Relaxed crystal structures

W5Re24 (I-43m), relaxed in r2SCAN:
{"group": "I-43m", "cell": {"a": 9.577}, "sites": [["W", "2a", 0, 0, 0], ["W", "8c", 0.1801, 0.1801, 0.1801], ["Re", "24g", 0.0909, 0.0909, 0.7155], ["Re", "24g", 0.1416, 0.1416, 0.4568]]}

Hf5Re24 (I-43m), relaxed in r2SCAN:
{"group": "I-43m", "cell": {"a": 9.714}, "sites": [["Hf", "2a", 0, 0, 0], ["Hf", "8c", 0.186, 0.186, 0.186], ["Re", "24g", 0.0911, 0.0911, 0.7151], ["Re", "24g", 0.1404, 0.1404, 0.4639]]}

Ti5Re24 (I-43m), no spin, relaxed in r2SCAN:
{"group": "I-43m", "cell": {"a": 9.596}, "sites": [["Ti", "2a", 0, 0, 0], ["Ti", "8c", 0.1839, 0.1839, 0.1839], ["Re", "24g", 0.0913, 0.0913, 0.7157], ["Re", "24g", 0.1408, 0.1408, 0.4589]]}

Ti5Re23Cu (Cm), no spin, relaxed in r2SCAN:
{"group": "Cm", "cell": {"a": 9.578, "b": 13.511, "c": 8.29, "beta": 125.28}, "sites": [["Ti", "2a", 0, 0, 0], ["Ti", "2a", 0.0041, 0, 0.3742], ["Ti", "2a", 0.3682, 0, 0.7386], ["Ti", "4b", 0.3202, 0.3196, 0.3775], ["Re", "2a", 0.3204, 0, 0.0913], ["Re", "2a", 0.6114, 0, 0.667], ["Re", "2a", 0.6262, 0, 0.1915], ["Re", "4b", 0.0169, 0.3011, 0.6905], ["Re", "4b", 0.0474, 0.3631, 0.3755], ["Re", "4b", 0.095, 0.095, 0.749], ["Re", "4b", 0.1889, 0.1882, 0.5689], ["Re", "4b", 0.2014, 0.1998, 0.056], ["Re", "4b", 0.2224, 0.4034, 0.9989], ["Re", "4b", 0.288, 0.0927, 0.3735], ["Re", "4b", 0.3432, 0.3405, 0.7708], ["Re", "4b", 0.4427, 0.158, 0.9754], ["Re", "4b", 0.4988, 0.3115, 0.1827], ["Cu", "2a", 0.8109, 0, 0.5556]]}

W17Re12 (I-43m), relaxed in r2SCAN:
{"group": "I-43m", "cell": {"a": 9.691}, "sites": [["W", "2a", 0, 0, 0], ["W", "8c", 0.1775, 0.1775, 0.1775], ["Re", "24g", 0.092, 0.092, 0.7163], ["W", "24g", 0.141, 0.141, 0.4559]]}

Cs5K24 (I-43m), relaxed in r2SCAN:
{"group": "I-43m", "cell": {"a": 16.964}, "sites": [["Cs", "2a", 0, 0, 0], ["Cs", "8c", 0.1837, 0.1837, 0.1837], ["K", "24g", 0.0938, 0.0938, 0.7142], ["K", "24g", 0.1362, 0.1362, 0.4606]]}

K5Na24 (I-43m), relaxed in r2SCAN:
{"group": "I-43m", "cell": {"a": 13.623}, "sites": [["K", "2a", 0, 0, 0], ["K", "8c", 0.1852, 0.1852, 0.1852], ["Na", "24g", 0.0945, 0.0945, 0.7138], ["Na", "24g", 0.1357, 0.1357, 0.4639]]}

K5Na24Cu (I-42m), relaxed in r2SCAN:
{"group": "I-42m", "cell": {"a": 13.707, "c": 13.445}, "sites": [["K", "2a", 0, 0, 0], ["Cu", "2b", 0, 0, 0.5], ["K", "8i", 0.1863, 0.1863, 0.1805], ["Na", "8i", 0.0889, 0.0889, 0.6938], ["Na", "16j", 0.7177, 0.0902, 0.1013], ["Na", "8i", 0.1456, 0.1456, 0.4582], ["Na", "16j", 0.4651, 0.1331, 0.1339]]}

Hf5Re12Os12 (I-43m), relaxed in r2SCAN:
{"group": "I-43m", "cell": {"a": 9.654}, "sites": [["Hf", "2a", 0, 0, 0], ["Hf", "8c", 0.1834, 0.1834, 0.1834], ["Os", "24g", 0.0903, 0.0903, 0.7161], ["Re", "24g", 0.1466, 0.1466, 0.4692]]}

K17Na12 (I-43m), relaxed in r2SCAN:
{"group": "I-43m", "cell": {"a": 15.043}, "sites": [["K", "2a", 0, 0, 0], ["K", "8c", 0.1732, 0.1732, 0.1732], ["Na", "24g", 0.0903, 0.0903, 0.7313], ["K", "24g", 0.1395, 0.1395, 0.4517]]}

Cs5Na24 (I-43m), relaxed in r2SCAN:
{"group": "I-43m", "cell": {"a": 14.076}, "sites": [["Cs", "2a", 0, 0, 0], ["Cs", "8c", 0.1865, 0.1865, 0.1865], ["Na", "24g", 0.0956, 0.0956, 0.7096], ["Na", "24g", 0.1309, 0.1309, 0.4665]]}

K5Na24 (Cmmm), relaxed in r2SCAN:
{"group": "Cmmm", "cell": {"a": 5.322, "b": 95.918, "c": 5.117}, "sites": [["K", "2a", 0, 0, 0], ["K", "4j", 0, 0.4711, 0.5], ["K", "4i", 0, 0.0582, 0], ["Na", "4i", 0, 0.4079, 0], ["Na", "4j", 0, 0.0926, 0.5], ["Na", "4i", 0, 0.1208, 0], ["Na", "4j", 0, 0.3789, 0.5], ["Na", "4i", 0, 0.3504, 0], ["Na", "4j", 0, 0.1496, 0.5], ["Na", "4i", 0, 0.1783, 0], ["Na", "4j", 0, 0.3217, 0.5], ["Na", "4i", 0, 0.293, 0], ["Na", "4j", 0, 0.207, 0.5], ["Na", "4i", 0, 0.2356, 0], ["Na", "4j", 0, 0.2644, 0.5]]}

K5Na24 (P-3m1), relaxed in r2SCAN:
{"group": "P-3m1", "cell": {"a": 7.134, "c": 58.051}, "sites": [["Na", "1a", 0, 0, 0], ["K", "2d", "1/3", "2/3", 0.0124], ["Na", "6i", 0.8332, 0.1668, 0.0553], ["Na", "2d", "1/3", "2/3", 0.0821], ["Na", "2c", 0, 0, 0.1112], ["Na", "2d", "1/3", "2/3", 0.8888], ["Na", "2d", "1/3", "2/3", 0.1403], ["Na", "6i", 0.8332, 0.1668, 0.1672], ["K", "2d", "1/3", "2/3", 0.2101], ["Na", "2c", 0, 0, 0.2224], ["K", "2d", "1/3", "2/3", 0.7651], ["Na", "6i", 0.1667, 0.8333, 0.2779], ["Na", "2d", "1/3", "2/3", 0.6954], ["Na", "2c", 0, 0, 0.334], ["Na", "2d", "1/3", "2/3", 0.3336], ["Na", "2d", "1/3", "2/3", 0.6371], ["Na", "6i", 0.1666, 0.8334, 0.3899], ["K", "2d", "1/3", "2/3", 0.5674], ["Na", "2d", "1/3", "2/3", 0.445], ["K", "2c", 0, 0, 0.459], ["Na", "3f", 0.5, 0, 0.5]]}
